Relaxed surfaces of MoMn7Sb4 (P4mm)

Miller indices refer to the conventional cell with roughly a = 5.8 Å, c = 6.5 Å. A slab's termination, or an adsorbate's site, needn't be the most stable one. Unless it was free, the lattice is the bulk crystal's, which may come from another functional.

A (001) slab (14 Mn, 2 Mo and 8 Sb atoms, net moment 6.4 μB), relaxed in RPBE with the first 12 atoms held:
24
Lattice="5.6679 0 0 0 5.6679 0 0 0 24.9835" pbc="T T F"
Sb 0 0 5.846
Sb 2.834 2.834 6.061
Mn 2.834 0 6.217
Mn 0 2.834 6.217
Mn 1.374 1.374 7.967
Mn 4.294 1.374 7.967
Mn 1.374 4.294 7.967
Mn 4.294 4.294 7.967
Mo 0 0 9.728
Mn 2.834 2.834 9.826
Sb 2.834 0 9.888
Sb 0 2.834 9.888
Sb 0 0 12.599
Mn 2.834 0 12.721
Mn 0 2.834 12.721
Sb 2.834 2.834 12.712
Mn 1.378 1.378 14.578
Mn 4.29 1.378 14.578
Mn 1.378 4.29 14.578
Mn 4.29 4.29 14.578
Mo 0 0 16.228
Mn 2.834 2.834 16.254
Sb 2.834 0 16.632
Sb 0 2.834 16.632

A (001) slab with H added as an adsorbate (1 H, 28 Mn, 4 Mo and 16 Sb atoms, net moment 11.8 μB), relaxed in RPBE with the first 24 atoms held:
49
Lattice="5.6679 5.6679 0 -5.6679 5.6679 0 0 0 24.9835" pbc="T T F"
Sb 0 0 5.846
Sb 0 5.668 5.846
Sb -2.834 2.834 6.061
Sb 2.834 2.834 6.061
Mn 0 2.834 6.217
Mn -2.834 5.668 6.217
Mn 2.834 5.668 6.217
Mn 0 8.502 6.217
Mn -1.374 1.374 7.967
Mn 1.374 1.374 7.967
Mn -4.294 4.294 7.967
Mn -1.374 4.294 7.967
Mn 1.374 4.294 7.967
Mn 4.294 4.294 7.967
Mn -1.374 7.042 7.967
Mn 1.374 7.042 7.967
Mo 0 0 9.728
Mo 0 5.668 9.728
Mn -2.834 2.834 9.826
Mn 2.834 2.834 9.826
Sb 0 2.834 9.888
Sb -2.834 5.668 9.888
Sb 2.834 5.668 9.888
Sb 0 8.502 9.888
Sb 0 0 12.585
Sb 0 5.668 12.631
Sb -2.834 2.834 12.696
Mn 0.001 2.833 12.714
Sb 2.834 2.834 12.696
Mn -2.835 5.668 12.714
Mn 2.836 5.668 12.714
Mn 0.001 8.503 12.714
Mn -1.372 1.372 14.565
Mn 1.373 1.372 14.565
Mn -4.296 4.296 14.565
Mn -1.401 4.267 14.568
Mn 1.402 4.267 14.568
Mn 4.297 4.296 14.565
Mn -1.401 7.069 14.568
Mn 1.402 7.069 14.568
Mo 0.001 0 16.241
Mn -2.834 2.834 16.255
Mn 2.835 2.834 16.255
Mo 0 5.668 16.29
Sb 0.001 2.834 16.615
Sb -2.834 5.668 16.615
Sb 2.835 5.668 16.615
Sb 0.001 8.502 16.615
H 0.001 5.668 18.031

A (001) slab with N added as an adsorbate (28 Mn, 4 Mo, 1 N and 16 Sb atoms, net moment 10.9 μB), relaxed in RPBE with the first 24 atoms held:
49
Lattice="5.6679 5.6679 0 -5.6679 5.6679 0 0 0 24.9835" pbc="T T F"
Sb 0 0 5.846
Sb 0 5.668 5.846
Sb -2.834 2.834 6.061
Sb 2.834 2.834 6.061
Mn 0 2.834 6.217
Mn -2.834 5.668 6.217
Mn 2.834 5.668 6.217
Mn 0 8.502 6.217
Mn -1.374 1.374 7.967
Mn 1.374 1.374 7.967
Mn -4.294 4.294 7.967
Mn -1.374 4.294 7.967
Mn 1.374 4.294 7.967
Mn 4.294 4.294 7.967
Mn -1.374 7.042 7.967
Mn 1.374 7.042 7.967
Mo 0 0 9.728
Mo 0 5.668 9.728
Mn -2.834 2.834 9.826
Mn 2.834 2.834 9.826
Sb 0 2.834 9.888
Sb -2.834 5.668 9.888
Sb 2.834 5.668 9.888
Sb 0 8.502 9.888
Sb 0 0 12.598
Sb 0 5.668 12.598
Sb -2.834 2.834 12.698
Mn 0.003 2.834 12.711
Sb 2.834 2.834 12.706
Mn -2.834 5.671 12.711
Mn 2.834 5.665 12.711
Mn -0.003 8.502 12.711
Mn -1.374 1.374 14.56
Mn 1.39 1.39 14.569
Mn -4.294 4.294 14.56
Mn -1.374 4.294 14.56
Mn 1.39 4.278 14.569
Mn 4.278 4.278 14.569
Mn 1.374 7.042 14.56
Mn -1.39 7.057 14.569
Mn -2.834 2.834 16.122
Mo 0 0 16.2
Mo 0 5.668 16.2
Mn 2.834 2.834 16.345
Sb 0.006 2.834 16.587
Sb -2.834 5.674 16.587
Sb 2.834 5.662 16.587
Sb -0.006 8.502 16.587
N 2.834 2.834 17.904

A (001) slab with N added as an adsorbate (28 Mn, 4 Mo, 1 N and 16 Sb atoms, net moment 10.1 μB), relaxed in RPBE with the first 24 atoms held:
49
Lattice="5.6679 5.6679 0 -5.6679 5.6679 0 0 0 24.9835" pbc="T T F"
Sb 0 2.834 5.872
Sb -2.834 5.668 5.872
Sb 2.834 5.668 5.872
Sb 0 8.502 5.872
Mn -2.834 2.834 6.246
Mn 2.834 2.834 6.246
Mo 0 0 6.277
Mo 0 5.668 6.277
Mn -1.382 1.382 7.925
Mn 1.382 1.382 7.925
Mn -4.286 4.286 7.925
Mn -1.382 4.286 7.925
Mn 1.382 4.286 7.925
Mn 4.286 4.286 7.925
Mn -1.382 7.05 7.925
Mn 1.382 7.05 7.925
Sb -2.834 2.834 9.802
Mn 0 2.834 9.788
Sb 2.834 2.834 9.802
Mn -2.834 5.668 9.788
Mn 2.834 5.668 9.788
Mn 0 8.502 9.788
Sb 0 0 9.888
Sb 0 5.668 9.888
Sb -0.001 2.834 12.608
Sb -2.835 5.667 12.58
Sb 2.833 5.667 12.607
Sb -0.001 8.501 12.608
Mn 2.833 2.839 12.69
Mn 2.833 8.496 12.69
Mo 0.004 5.667 12.767
Mo 5.661 5.667 12.766
Mn -4.288 4.305 14.509
Mn -1.382 4.305 14.509
Mn 1.389 4.285 14.547
Mn 4.277 4.284 14.546
Mn -4.288 7.029 14.509
Mn -1.382 7.03 14.509
Mn 1.389 7.05 14.546
Mn 4.277 7.05 14.545
Mn -2.835 5.667 16.224
Mn -0.001 2.833 16.259
Mn -0.001 8.501 16.26
Sb -2.835 2.85 16.428
Sb -2.835 8.484 16.427
Mn 2.834 5.667 16.461
Sb -5.664 5.667 16.602
Sb -0.006 5.667 16.602
N 2.834 5.668 18.013

A (001) slab (28 Mn, 4 Mo and 16 Sb atoms, net moment 12.7 μB), relaxed in RPBE with the first 24 atoms held:
48
Lattice="5.6679 5.6679 0 -5.6679 5.6679 0 0 0 24.9835" pbc="T T F"
Sb 0 0 5.846
Sb 0 5.668 5.846
Sb -2.834 2.834 6.061
Sb 2.834 2.834 6.061
Mn 0 2.834 6.217
Mn -2.834 5.668 6.217
Mn 2.834 5.668 6.217
Mn 0 8.502 6.217
Mn -1.374 1.374 7.967
Mn 1.374 1.374 7.967
Mn -4.294 4.294 7.967
Mn -1.374 4.294 7.967
Mn 1.374 4.294 7.967
Mn 4.294 4.294 7.967
Mn -1.374 7.042 7.967
Mn 1.374 7.042 7.967
Mo 0 0 9.728
Mo 0 5.668 9.728
Mn -2.834 2.834 9.826
Mn 2.834 2.834 9.826
Sb 0 2.834 9.888
Sb -2.834 5.668 9.888
Sb 2.834 5.668 9.888
Sb 0 8.502 9.888
Sb 0 0 12.596
Sb 0 5.668 12.596
Sb -2.834 2.834 12.711
Mn 0 2.834 12.72
Sb 2.834 2.834 12.711
Mn -2.834 5.668 12.72
Mn 2.834 5.668 12.72
Mn 0 8.502 12.72
Mn -1.379 1.379 14.575
Mn 1.378 1.378 14.575
Mn -4.289 4.289 14.575
Mn -1.379 4.289 14.575
Mn 1.378 4.29 14.575
Mn 4.29 4.29 14.575
Mn -1.378 7.046 14.575
Mn 1.379 7.047 14.575
Mo 0 0 16.222
Mo 0 5.668 16.222
Mn -2.834 2.834 16.254
Mn 2.834 2.834 16.252
Sb 0 2.834 16.633
Sb -2.834 5.668 16.633
Sb 2.834 5.668 16.633
Sb 0 8.502 16.633
